Relaxed structures from a DFT study of Mn on Ga's site in GaN (P63mc)

They can include metastable forms and reference structures, such as a clean host or a free molecule. Learned potentials proposed many of the starting structures, and made any amorphous part.

A periodic cell (Ga77MnN78, charge +1, net moment 3 μB), relaxed in HSE06:
156
Lattice="11.1438 -2.7574 5.1846 -1.592 -8.2721 10.3692 6.3679 -5.5148 -10.3692" pbc="T T T"
N 7.963 -6.45 -8.413
Ga 6.37 -7.367 -7.768
N 6.371 -7.355 -5.82
N 9.562 -7.353 -5.821
N 12.765 -7.35 -5.821
N 4.786 -4.592 -5.848
Ga 6.368 -9.193 -5.182
Ga 4.778 -6.434 -5.19
Ga 7.964 -6.435 -5.189
Ga 11.153 -6.433 -5.184
N 6.365 -9.189 -3.223
N 9.549 -9.193 -3.229
N 12.737 -9.192 -3.23
N 15.924 -9.2 -3.231
N 4.776 -6.429 -3.238
N 7.961 -6.431 -3.236
N 11.147 -6.434 -3.232
N 3.186 -3.678 -3.238
N 6.369 -3.675 -3.238
Ga 4.77 -10.095 -2.599
Ga 7.959 -10.108 -2.593
Ga 11.142 -10.111 -2.593
Ga 14.322 -10.117 -2.59
Ga 9.552 -7.352 -2.596
Ga 12.733 -7.355 -2.592
Ga 15.902 -7.371 -2.608
Ga 6.368 -7.345 -2.597
Ga 4.778 -4.593 -2.595
Ga 7.96 -4.594 -2.593
N 6.304 -12.893 -0.598
N 4.753 -10.096 -0.616
N 7.948 -10.112 -0.637
N 11.139 -10.112 -0.639
N 14.328 -10.108 -0.639
N 9.55 -7.353 -0.641
N 12.738 -7.353 -0.641
N 3.181 -7.336 -0.642
N 6.368 -7.345 -0.642
N 4.78 -4.592 -0.641
N 7.962 -4.592 -0.638
N 11.143 -4.595 -0.637
N 3.188 -1.843 -0.641
Mn 4.786 -11.94 -0.023
Ga 7.962 -11.936 0.012
Ga 11.137 -11.948 -0.002
Ga 14.324 -11.946 -0.002
Ga 6.375 -9.171 0.003
Ga 9.551 -9.189 -0.002
Ga 12.733 -9.192 -0.002
Ga 4.776 -6.427 -0.001
Ga 7.963 -6.429 -0.001
Ga 11.144 -6.436 -0.004
Ga 14.329 -6.434 -0.007
Ga 3.187 -3.684 0
Ga 6.369 -3.675 0
Ga 1.591 -0.968 0.011
N 4.785 -11.95 1.848
N 9.556 -14.709 1.956
N 7.959 -11.95 1.953
N 11.141 -11.949 1.951
N 14.325 -11.944 1.956
N 3.176 -9.182 1.953
N 6.372 -9.185 1.95
N 9.549 -9.193 1.951
N 12.733 -9.191 1.951
N 1.589 -6.433 1.955
N 4.776 -6.433 1.954
N 7.962 -6.43 1.954
N 11.143 -6.437 1.951
N 3.185 -3.681 1.955
N 6.371 -3.675 1.955
N 9.557 -3.671 1.964
Ga 6.391 -12.892 2.577
Ga 9.558 -12.871 2.593
Ga 12.734 -12.86 2.59
Ga 4.774 -10.078 2.569
Ga 7.962 -10.107 2.595
Ga 11.143 -10.109 2.59
Ga 14.326 -10.1 2.588
Ga 9.552 -7.355 2.591
Ga 12.737 -7.354 2.588
Ga 3.181 -7.341 2.597
Ga 6.37 -7.342 2.593
Ga 1.592 -4.598 2.597
Ga 4.779 -4.595 2.593
Ga 7.961 -4.594 2.591
Ga 11.145 -4.606 2.591
Ga 3.195 -1.849 2.597
Ga 6.373 -1.84 2.592
N 6.361 -12.866 4.522
N 9.552 -12.869 4.545
N 12.736 -12.859 4.545
N 1.591 -10.11 4.547
N 4.776 -10.119 4.518
N 7.958 -10.112 4.544
N 11.142 -10.109 4.545
N 6.368 -7.35 4.546
N 9.549 -7.357 4.545
N 12.737 -7.352 4.543
N 4.782 -4.592 4.548
N 7.97 -4.587 4.547
N 11.147 -4.614 4.545
N 14.407 -15.614 4.58
N 3.184 -7.351 4.551
N 1.593 -4.597 4.554
Ga 12.736 -14.678 5.196
Ga 4.778 -11.948 5.181
Ga 7.958 -11.949 5.179
Ga 11.136 -11.942 5.186
Ga 14.306 -11.916 5.189
Ga 3.185 -9.192 5.178
Ga 6.368 -9.192 5.177
Ga 9.549 -9.194 5.186
Ga 12.731 -9.185 5.184
Ga 11.143 -6.452 5.186
Ga 1.591 -6.435 5.188
Ga 4.777 -6.431 5.187
Ga 7.961 -6.436 5.185
Ga 3.187 -3.678 5.187
Ga 6.374 -3.677 5.188
Ga 9.57 -3.711 5.196
N 12.74 -14.703 7.137
N 7.958 -11.951 7.133
N 11.142 -11.949 7.139
N 3.186 -9.194 7.133
N 6.365 -9.193 7.132
N 9.549 -9.193 7.14
N 4.772 -6.435 7.141
N 7.958 -6.436 7.139
N 11.143 -6.44 7.14
N 1.582 -6.439 7.154
Ga 9.549 -12.868 7.776
Ga 12.731 -12.861 7.782
Ga 1.597 -10.115 7.772
Ga 4.777 -10.111 7.776
Ga 7.957 -10.112 7.773
Ga 11.142 -10.11 7.778
Ga -0.01 -7.358 7.758
Ga 3.183 -7.357 7.774
Ga 6.365 -7.356 7.775
Ga 9.549 -7.356 7.777
N 4.777 -10.107 9.733
N 7.96 -10.109 9.733
N 11.144 -10.111 9.736
N 3.162 -7.356 9.731
N 6.361 -7.353 9.733
N 9.55 -7.35 9.733
Ga 11.142 -11.95 10.368
Ga 7.961 -11.948 10.367
Ga 3.184 -9.196 10.372
Ga 6.369 -9.19 10.369
Ga 9.552 -9.187 10.358
N 11.143 -11.95 12.331
N 6.378 -9.191 12.336
N 9.555 -9.181 12.325
Ga 7.974 -10.106 12.934

A periodic cell (Ga77MnN78, charge +2, net moment 2 μB), relaxed in HSE06:
156
Lattice="11.1438 -2.7574 5.1846 -1.592 -8.2721 10.3692 6.3679 -5.5148 -10.3692" pbc="T T T"
N 7.959 -6.438 -8.416
Ga 6.369 -7.366 -7.763
N 6.371 -7.355 -5.818
N 9.559 -7.35 -5.823
N 12.763 -7.351 -5.822
N 4.787 -4.59 -5.849
Ga 6.369 -9.195 -5.187
Ga 4.779 -6.435 -5.188
Ga 7.963 -6.435 -5.187
Ga 11.147 -6.432 -5.182
N 6.362 -9.198 -3.216
N 9.551 -9.191 -3.231
N 12.737 -9.191 -3.228
N 15.923 -9.196 -3.229
N 4.776 -6.431 -3.235
N 7.957 -6.434 -3.235
N 11.145 -6.433 -3.231
N 3.186 -3.675 -3.234
N 6.367 -3.676 -3.237
Ga 4.775 -10.125 -2.647
Ga 7.967 -10.106 -2.598
Ga 11.143 -10.111 -2.593
Ga 14.317 -10.119 -2.586
Ga 9.551 -7.351 -2.595
Ga 12.723 -7.358 -2.586
Ga 15.879 -7.377 -2.6
Ga 6.365 -7.348 -2.599
Ga 4.776 -4.593 -2.594
Ga 7.957 -4.596 -2.592
N 6.253 -12.802 -0.595
N 4.776 -10.244 -0.595
N 7.963 -10.108 -0.641
N 11.144 -10.111 -0.639
N 14.33 -10.11 -0.635
N 3.198 -7.376 -0.64
N 6.355 -7.374 -0.641
N 9.55 -7.351 -0.641
N 12.738 -7.354 -0.637
N 4.774 -4.596 -0.64
N 7.954 -4.6 -0.637
N 11.142 -4.594 -0.634
N 3.172 -1.818 -0.64
Mn 4.776 -11.95 -0.009
Ga 7.986 -11.912 0.02
Ga 11.139 -11.946 -0.003
Ga 14.323 -11.949 -0.005
Ga 6.412 -9.184 0.02
Ga 9.567 -9.181 0.001
Ga 12.736 -9.192 0.001
Ga 4.776 -6.432 0.005
Ga 7.96 -6.436 -0.001
Ga 11.144 -6.434 -0.001
Ga 14.327 -6.433 -0.002
Ga 3.183 -3.678 0
Ga 6.365 -3.677 0
Ga 9.547 -3.681 -0.006
Ga 1.576 -0.962 0.021
N 4.776 -11.949 1.8
N 9.555 -14.706 1.957
N 14.332 -11.955 1.967
N 7.961 -11.945 1.953
N 11.142 -11.949 1.951
N 3.179 -9.192 1.954
N 6.373 -9.19 1.953
N 9.552 -9.191 1.953
N 12.738 -9.195 1.955
N 1.593 -6.435 1.952
N 4.776 -6.434 1.955
N 7.961 -6.432 1.953
N 11.145 -6.435 1.954
N 3.183 -3.676 1.953
N 6.368 -3.676 1.955
N 9.554 -3.67 1.967
Ga 6.408 -12.891 2.584
Ga 9.562 -12.872 2.596
Ga 12.729 -12.864 2.586
Ga 4.776 -10.063 2.584
Ga 7.971 -10.103 2.606
Ga 11.145 -10.108 2.592
Ga 14.331 -10.107 2.586
Ga 9.553 -7.352 2.592
Ga 12.739 -7.355 2.588
Ga 3.183 -7.339 2.599
Ga 6.37 -7.338 2.597
Ga 1.593 -4.598 2.594
Ga 4.776 -4.594 2.593
Ga 7.957 -4.594 2.588
Ga 11.144 -4.605 2.587
Ga 3.196 -1.847 2.597
Ga 6.369 -1.843 2.59
N 6.358 -12.863 4.519
N 9.55 -12.868 4.545
N 12.732 -12.865 4.544
N 4.777 -10.12 4.519
N 7.961 -10.11 4.548
N 11.146 -10.109 4.546
N 3.187 -7.353 4.55
N 9.552 -7.351 4.546
N 12.742 -7.358 4.543
N 6.371 -7.347 4.546
N 4.783 -4.591 4.547
N 7.975 -4.573 4.547
N 11.145 -4.601 4.545
N 14.441 -15.559 4.59
N 1.591 -10.109 4.552
N 1.594 -4.596 4.552
Ga 12.709 -14.67 5.207
Ga 4.777 -11.948 5.187
Ga 7.958 -11.947 5.183
Ga 11.128 -11.938 5.188
Ga 14.283 -11.942 5.206
Ga 3.184 -9.191 5.182
Ga 6.371 -9.188 5.182
Ga 9.553 -9.189 5.188
Ga 12.738 -9.195 5.184
Ga 11.147 -6.454 5.186
Ga 1.594 -6.434 5.181
Ga 4.778 -6.43 5.188
Ga 7.963 -6.433 5.186
Ga 3.188 -3.676 5.185
Ga 6.369 -3.676 5.191
Ga 9.57 -3.719 5.207
N 12.734 -14.702 7.139
N 7.955 -11.953 7.133
N 11.142 -11.95 7.139
N 3.185 -9.193 7.134
N 6.362 -9.192 7.133
N 9.55 -9.193 7.142
N 4.771 -6.434 7.142
N 7.958 -6.433 7.138
N 11.145 -6.435 7.139
N 1.583 -6.436 7.153
Ga -0.013 -7.346 7.722
Ga 9.547 -12.867 7.778
Ga 12.724 -12.862 7.792
Ga 1.597 -10.111 7.77
Ga 4.776 -10.111 7.777
Ga 7.954 -10.113 7.768
Ga 11.144 -10.11 7.774
Ga 3.185 -7.357 7.771
Ga 6.364 -7.355 7.774
Ga 9.549 -7.353 7.774
N 4.769 -10.108 9.733
N 7.952 -10.115 9.728
N 11.147 -10.112 9.732
N 3.156 -7.353 9.73
N 6.36 -7.354 9.734
N 9.55 -7.35 9.732
Ga 9.548 -9.194 10.33
Ga 11.14 -11.949 10.367
Ga 3.183 -9.192 10.374
Ga 6.363 -9.193 10.364
N 11.141 -11.942 12.338
N 6.375 -9.193 12.336
N 9.55 -9.193 12.298
Ga 7.971 -10.105 12.908

A periodic cell (Ga77MnN78, charge -1, net moment 5 μB), relaxed in HSE06:
156
Lattice="11.1438 -2.7574 5.1846 -1.592 -8.2721 10.3692 6.3679 -5.5148 -10.3692" pbc="T T T"
N 7.962 -6.437 -8.413
Ga 6.367 -7.345 -7.782
N 6.365 -7.351 -5.825
N 9.544 -7.356 -5.823
N 12.708 -7.353 -5.823
N 4.763 -4.604 -5.801
Ga 6.371 -9.188 -5.189
Ga 4.773 -6.437 -5.179
Ga 7.957 -6.436 -5.18
Ga 11.133 -6.434 -5.186
N 6.377 -9.188 -3.243
N 9.554 -9.191 -3.23
N 12.735 -9.192 -3.232
N 15.915 -9.194 -3.23
N 4.776 -6.44 -3.224
N 7.96 -6.436 -3.226
N 11.14 -6.434 -3.23
N 3.182 -3.678 -3.225
N 6.367 -3.678 -3.234
Ga 4.777 -10.098 -2.585
Ga 7.958 -10.112 -2.592
Ga 11.145 -10.111 -2.593
Ga 14.33 -10.109 -2.596
Ga 6.369 -7.358 -2.585
Ga 9.551 -7.354 -2.59
Ga 12.737 -7.352 -2.595
Ga 15.924 -7.35 -2.582
Ga 4.777 -4.598 -2.594
Ga 7.959 -4.595 -2.597
N 6.473 -12.927 -0.679
N 4.778 -9.991 -0.679
N 7.965 -10.109 -0.638
N 11.147 -10.108 -0.638
N 14.326 -10.111 -0.64
N 9.556 -7.352 -0.636
N 12.734 -7.352 -0.638
N 3.17 -7.331 -0.635
N 6.384 -7.333 -0.635
N 4.782 -4.6 -0.638
N 7.965 -4.589 -0.642
N 11.146 -4.597 -0.643
N 3.197 -1.861 -0.635
Ga 7.965 -11.961 -0.006
Mn 4.777 -11.949 0.003
Ga 11.155 -11.948 0.002
Ga 14.33 -11.949 -0.003
Ga 3.193 -9.184 -0.007
Ga 6.362 -9.185 -0.005
Ga 9.55 -9.194 0
Ga 12.737 -9.19 0
Ga 4.778 -6.439 -0.004
Ga 7.966 -6.425 0.001
Ga 11.145 -6.433 0.001
Ga 14.326 -6.434 0.005
Ga 3.189 -3.685 -0.001
Ga 6.371 -3.677 -0.002
Ga 1.603 -0.916 -0.006
N 14.321 -11.945 1.942
N 9.552 -3.685 1.941
N 9.55 -14.707 1.952
N 7.963 -11.951 1.957
N 11.146 -11.947 1.956
N 3.183 -9.188 1.956
N 6.368 -9.189 1.957
N 9.551 -9.192 1.955
N 12.734 -9.19 1.954
N 1.589 -6.432 1.956
N 4.777 -6.435 1.954
N 7.961 -6.433 1.955
N 11.143 -6.435 1.955
N 3.186 -3.68 1.955
N 6.369 -3.677 1.954
N 4.775 -11.95 2.079
Ga 6.362 -12.865 2.602
Ga 9.551 -12.867 2.591
Ga 12.74 -12.87 2.593
Ga 4.775 -10.118 2.603
Ga 7.955 -10.114 2.588
Ga 11.143 -10.111 2.592
Ga 14.326 -10.114 2.598
Ga 3.184 -7.355 2.589
Ga 6.369 -7.356 2.591
Ga 9.551 -7.353 2.592
Ga 12.734 -7.352 2.595
Ga 1.592 -4.593 2.589
Ga 4.778 -4.597 2.592
Ga 7.963 -4.594 2.596
Ga 11.144 -4.592 2.592
Ga 3.181 -1.838 2.59
Ga 6.368 -1.836 2.594
N 14.224 -15.683 4.505
N 9.552 -12.867 4.548
N 12.734 -12.867 4.546
N 1.594 -10.112 4.545
N 7.958 -10.111 4.548
N 11.141 -10.11 4.547
N 3.183 -7.352 4.544
N 6.365 -7.358 4.547
N 9.551 -7.356 4.547
N 12.731 -7.349 4.549
N 1.593 -4.594 4.541
N 4.773 -4.598 4.546
N 7.947 -4.618 4.547
N 11.143 -4.596 4.545
N 6.379 -12.874 4.568
N 4.773 -10.099 4.568
Ga 12.732 -14.718 5.177
Ga 4.774 -11.95 5.169
Ga 11.148 -11.952 5.182
Ga 7.962 -11.949 5.188
Ga 3.181 -9.189 5.19
Ga 6.366 -9.193 5.189
Ga 9.55 -9.193 5.183
Ga 12.729 -9.185 5.186
Ga 1.593 -6.432 5.18
Ga 4.775 -6.436 5.183
Ga 7.955 -6.441 5.184
Ga 11.141 -6.426 5.183
Ga 3.184 -3.678 5.184
Ga 6.368 -3.676 5.18
Ga 9.54 -3.672 5.177
N 12.731 -14.708 7.14
N 7.963 -11.946 7.143
N 11.145 -11.949 7.138
N 3.18 -9.189 7.144
N 6.37 -9.192 7.143
N 9.552 -9.191 7.137
N 1.601 -6.429 7.126
N 4.778 -6.434 7.137
N 7.96 -6.437 7.139
N 11.143 -6.432 7.138
Ga 9.554 -12.868 7.775
Ga 12.742 -12.871 7.771
Ga 1.588 -10.11 7.783
Ga 4.773 -10.112 7.773
Ga 7.962 -10.109 7.78
Ga 11.144 -10.111 7.777
Ga 0.011 -7.359 7.784
Ga 6.368 -7.353 7.776
Ga 9.553 -7.352 7.776
Ga 3.183 -7.35 7.782
N 4.779 -10.112 9.727
N 7.964 -10.107 9.731
N 11.144 -10.11 9.729
N 3.213 -7.352 9.733
N 6.376 -7.352 9.726
N 9.556 -7.353 9.729
Ga 11.146 -11.951 10.365
Ga 7.964 -11.947 10.365
Ga 3.184 -9.191 10.365
Ga 6.368 -9.19 10.365
Ga 9.555 -9.19 10.38
N 11.144 -11.958 12.31
N 6.36 -9.187 12.31
N 9.553 -9.191 12.327
Ga 7.95 -10.115 12.968

A periodic cell (Ga77MnN78, charge +2, net moment 2 μB), relaxed in HSE06:
156
Lattice="11.1438 -2.7574 5.1846 -1.592 -8.2721 10.3692 6.3679 -5.5148 -10.3692" pbc="T T T"
N 7.96 -6.438 -8.416
Ga 6.37 -7.366 -7.764
N 4.787 -4.589 -5.85
N 6.372 -7.355 -5.819
N 9.56 -7.35 -5.824
N 12.764 -7.351 -5.823
Ga 6.37 -9.195 -5.188
Ga 4.779 -6.435 -5.189
Ga 7.963 -6.435 -5.187
Ga 11.148 -6.432 -5.183
N 6.362 -9.198 -3.217
N 9.552 -9.19 -3.232
N 12.738 -9.19 -3.229
N 15.924 -9.196 -3.23
N 4.776 -6.431 -3.236
N 7.958 -6.434 -3.236
N 11.146 -6.433 -3.232
N 3.186 -3.675 -3.235
N 6.368 -3.676 -3.238
Ga 4.776 -10.125 -2.648
Ga 7.968 -10.106 -2.599
Ga 11.143 -10.11 -2.594
Ga 14.317 -10.119 -2.587
Ga 9.551 -7.351 -2.596
Ga 12.724 -7.358 -2.587
Ga 15.88 -7.376 -2.6
Ga 6.366 -7.348 -2.6
Ga 4.777 -4.593 -2.594
Ga 7.958 -4.596 -2.593
N 6.254 -12.801 -0.596
N 4.776 -10.244 -0.596
N 7.963 -10.108 -0.642
N 11.144 -10.111 -0.639
N 14.331 -10.11 -0.636
N 3.199 -7.376 -0.641
N 6.356 -7.374 -0.642
N 9.55 -7.351 -0.642
N 12.739 -7.353 -0.638
N 4.774 -4.596 -0.641
N 7.954 -4.6 -0.638
N 11.142 -4.594 -0.635
N 3.172 -1.818 -0.641
Mn 4.776 -11.95 -0.01
Ga 7.987 -11.912 0.019
Ga 11.139 -11.946 -0.004
Ga 14.324 -11.949 -0.006
Ga 6.413 -9.184 0.019
Ga 9.568 -9.181 0
Ga 12.737 -9.192 0.001
Ga 4.776 -6.431 0.004
Ga 7.961 -6.436 -0.001
Ga 11.144 -6.434 -0.002
Ga 14.327 -6.433 -0.003
Ga 3.184 -3.678 0
Ga 6.365 -3.677 0
Ga 9.548 -3.681 -0.007
Ga 1.577 -0.962 0.02
N 4.777 -11.949 1.799
N 9.555 -14.706 1.956
N 14.333 -11.955 1.966
N 7.962 -11.944 1.952
N 11.143 -11.948 1.95
N 3.179 -9.191 1.953
N 6.373 -9.19 1.952
N 9.552 -9.191 1.952
N 12.739 -9.195 1.955
N 1.594 -6.435 1.951
N 4.777 -6.434 1.954
N 7.962 -6.432 1.953
N 11.146 -6.435 1.953
N 3.184 -3.676 1.952
N 6.369 -3.676 1.954
N 9.555 -3.67 1.966
Ga 6.409 -12.891 2.583
Ga 9.563 -12.872 2.595
Ga 12.73 -12.863 2.585
Ga 4.777 -10.063 2.583
Ga 7.971 -10.103 2.605
Ga 11.146 -10.108 2.591
Ga 14.332 -10.107 2.585
Ga 9.554 -7.352 2.592
Ga 12.739 -7.355 2.587
Ga 3.183 -7.339 2.598
Ga 6.371 -7.338 2.596
Ga 1.594 -4.597 2.593
Ga 4.777 -4.594 2.592
Ga 7.957 -4.594 2.587
Ga 11.144 -4.605 2.586
Ga 3.197 -1.847 2.596
Ga 6.37 -1.843 2.589
N 6.359 -12.863 4.518
N 9.551 -12.868 4.544
N 12.732 -12.865 4.543
N 4.778 -10.12 4.518
N 7.962 -10.109 4.547
N 11.147 -10.109 4.545
N 3.187 -7.353 4.549
N 9.553 -7.351 4.546
N 12.743 -7.358 4.543
N 6.371 -7.347 4.545
N 4.783 -4.591 4.546
N 7.976 -4.573 4.546
N 11.146 -4.601 4.544
N 14.441 -15.559 4.589
N 1.591 -10.109 4.551
N 1.595 -4.596 4.551
Ga 12.71 -14.669 5.206
Ga 4.777 -11.947 5.186
Ga 7.959 -11.947 5.182
Ga 11.129 -11.938 5.187
Ga 14.284 -11.942 5.205
Ga 3.185 -9.191 5.181
Ga 6.371 -9.188 5.181
Ga 9.554 -9.189 5.187
Ga 12.739 -9.194 5.183
Ga 11.148 -6.454 5.185
Ga 1.594 -6.434 5.18
Ga 4.778 -6.43 5.187
Ga 7.964 -6.433 5.185
Ga 3.189 -3.676 5.184
Ga 6.37 -3.676 5.19
Ga 9.571 -3.719 5.206
N 12.735 -14.702 7.138
N 7.955 -11.953 7.132
N 11.143 -11.95 7.138
N 3.186 -9.193 7.133
N 6.363 -9.192 7.132
N 9.551 -9.193 7.141
N 4.772 -6.434 7.141
N 7.958 -6.433 7.137
N 11.145 -6.435 7.138
N 1.584 -6.436 7.152
Ga -0.012 -7.346 7.722
Ga 9.548 -12.867 7.777
Ga 12.725 -12.861 7.791
Ga 1.597 -10.111 7.769
Ga 4.777 -10.111 7.776
Ga 7.954 -10.113 7.768
Ga 11.145 -10.11 7.773
Ga 3.186 -7.357 7.77
Ga 6.365 -7.355 7.773
Ga 9.55 -7.353 7.773
N 4.77 -10.108 9.732
N 7.952 -10.114 9.727
N 11.148 -10.112 9.731
N 3.156 -7.353 9.729
N 6.361 -7.354 9.734
N 9.55 -7.35 9.731
Ga 9.549 -9.193 10.329
Ga 11.14 -11.949 10.366
Ga 3.183 -9.192 10.373
Ga 6.364 -9.192 10.363
N 11.142 -11.942 12.337
N 6.376 -9.193 12.335
N 9.551 -9.192 12.297
Ga 7.972 -10.104 12.907

A periodic cell (Ga77MnN78, charge +1, net moment 3 μB), relaxed in HSE06:
156
Lattice="11.1438 -2.7574 5.1846 -1.592 -8.2721 10.3692 6.3679 -5.5148 -10.3692" pbc="T T T"
N 7.963 -6.451 -8.413
Ga 6.37 -7.367 -7.768
N 6.371 -7.356 -5.82
N 9.562 -7.354 -5.821
N 12.765 -7.35 -5.821
N 4.786 -4.592 -5.848
Ga 6.367 -9.194 -5.182
Ga 4.778 -6.435 -5.19
Ga 7.964 -6.436 -5.189
Ga 11.153 -6.434 -5.184
N 6.364 -9.19 -3.223
N 9.549 -9.194 -3.229
N 12.737 -9.192 -3.23
N 15.924 -9.201 -3.231
N 4.776 -6.43 -3.238
N 7.961 -6.431 -3.236
N 11.147 -6.435 -3.232
N 3.186 -3.679 -3.238
N 6.369 -3.676 -3.238
Ga 4.77 -10.095 -2.599
Ga 7.958 -10.108 -2.593
Ga 11.142 -10.111 -2.593
Ga 14.322 -10.117 -2.59
Ga 9.552 -7.353 -2.596
Ga 12.733 -7.356 -2.592
Ga 15.902 -7.372 -2.608
Ga 6.368 -7.345 -2.597
Ga 4.777 -4.594 -2.595
Ga 7.96 -4.595 -2.593
N 6.304 -12.895 -0.598
N 4.752 -10.096 -0.616
N 7.948 -10.113 -0.637
N 11.139 -10.112 -0.639
N 14.328 -10.109 -0.639
N 9.55 -7.354 -0.641
N 12.738 -7.354 -0.642
N 3.18 -7.337 -0.642
N 6.368 -7.346 -0.642
N 4.78 -4.593 -0.641
N 7.962 -4.592 -0.638
N 11.143 -4.596 -0.637
N 3.188 -1.844 -0.641
Mn 4.786 -11.94 -0.023
Ga 7.961 -11.937 0.011
Ga 11.136 -11.948 -0.003
Ga 14.323 -11.947 -0.003
Ga 6.374 -9.172 0.003
Ga 9.551 -9.19 -0.002
Ga 12.733 -9.192 -0.002
Ga 4.776 -6.428 -0.001
Ga 7.963 -6.43 -0.002
Ga 11.144 -6.437 -0.004
Ga 14.329 -6.435 -0.007
Ga 3.187 -3.685 0
Ga 6.369 -3.675 0
Ga 9.553 -3.676 -0.002
Ga 1.591 -0.969 0.011
N 4.785 -11.95 1.847
N 9.556 -14.709 1.956
N 7.959 -11.95 1.953
N 11.141 -11.95 1.951
N 14.324 -11.944 1.956
N 3.176 -9.183 1.953
N 6.371 -9.185 1.95
N 9.548 -9.194 1.951
N 12.732 -9.192 1.95
N 1.589 -6.434 1.955
N 4.776 -6.433 1.954
N 7.962 -6.431 1.953
N 11.143 -6.438 1.95
N 3.184 -3.682 1.955
N 6.371 -3.676 1.955
N 9.557 -3.672 1.964
Ga 6.391 -12.893 2.577
Ga 9.557 -12.872 2.593
Ga 12.733 -12.861 2.59
Ga 4.774 -10.078 2.569
Ga 7.961 -10.108 2.595
Ga 11.142 -10.109 2.59
Ga 14.326 -10.101 2.588
Ga 9.552 -7.355 2.591
Ga 12.737 -7.355 2.588
Ga 3.181 -7.341 2.597
Ga 6.37 -7.343 2.593
Ga 1.592 -4.599 2.597
Ga 4.779 -4.596 2.593
Ga 7.96 -4.595 2.591
Ga 11.145 -4.607 2.59
Ga 3.195 -1.85 2.597
Ga 6.373 -1.841 2.591
N 6.361 -12.867 4.522
N 9.552 -12.87 4.545
N 12.736 -12.859 4.545
N 1.591 -10.11 4.547
N 4.776 -10.119 4.518
N 7.958 -10.113 4.544
N 11.142 -10.109 4.545
N 6.368 -7.351 4.546
N 9.549 -7.357 4.545
N 12.737 -7.353 4.543
N 4.782 -4.592 4.548
N 7.97 -4.587 4.547
N 11.147 -4.615 4.545
N 14.407 -15.614 4.58
N 3.184 -7.351 4.551
N 1.593 -4.597 4.554
Ga 12.737 -14.678 5.196
Ga 7.958 -11.95 5.179
Ga 4.778 -11.949 5.181
Ga 11.136 -11.943 5.186
Ga 14.305 -11.916 5.189
Ga 3.185 -9.193 5.178
Ga 6.367 -9.192 5.177
Ga 9.549 -9.194 5.185
Ga 12.73 -9.186 5.184
Ga 11.143 -6.453 5.186
Ga 1.59 -6.436 5.188
Ga 4.777 -6.432 5.187
Ga 7.961 -6.437 5.185
Ga 3.187 -3.678 5.187
Ga 6.374 -3.677 5.188
Ga 9.57 -3.711 5.196
N 12.74 -14.703 7.136
N 7.957 -11.951 7.133
N 11.142 -11.95 7.139
N 3.186 -9.195 7.133
N 6.365 -9.193 7.132
N 9.549 -9.194 7.14
N 4.772 -6.435 7.141
N 7.958 -6.436 7.138
N 11.143 -6.44 7.14
N 1.582 -6.439 7.154
Ga 9.549 -12.868 7.776
Ga 12.731 -12.861 7.782
Ga 1.597 -10.116 7.772
Ga 4.777 -10.111 7.776
Ga 7.957 -10.112 7.773
Ga 11.142 -10.11 7.777
Ga -0.01 -7.359 7.758
Ga 3.183 -7.358 7.774
Ga 6.365 -7.356 7.774
Ga 9.549 -7.356 7.777
N 4.777 -10.107 9.732
N 7.96 -10.11 9.733
N 11.144 -10.111 9.735
N 3.161 -7.356 9.731
N 6.361 -7.354 9.733
N 9.549 -7.35 9.733
Ga 11.142 -11.951 10.368
Ga 3.184 -9.197 10.371
Ga 6.369 -9.191 10.369
Ga 9.552 -9.188 10.358
N 11.143 -11.95 12.331
N 6.378 -9.192 12.336
N 9.555 -9.181 12.325
Ga 7.974 -10.106 12.933
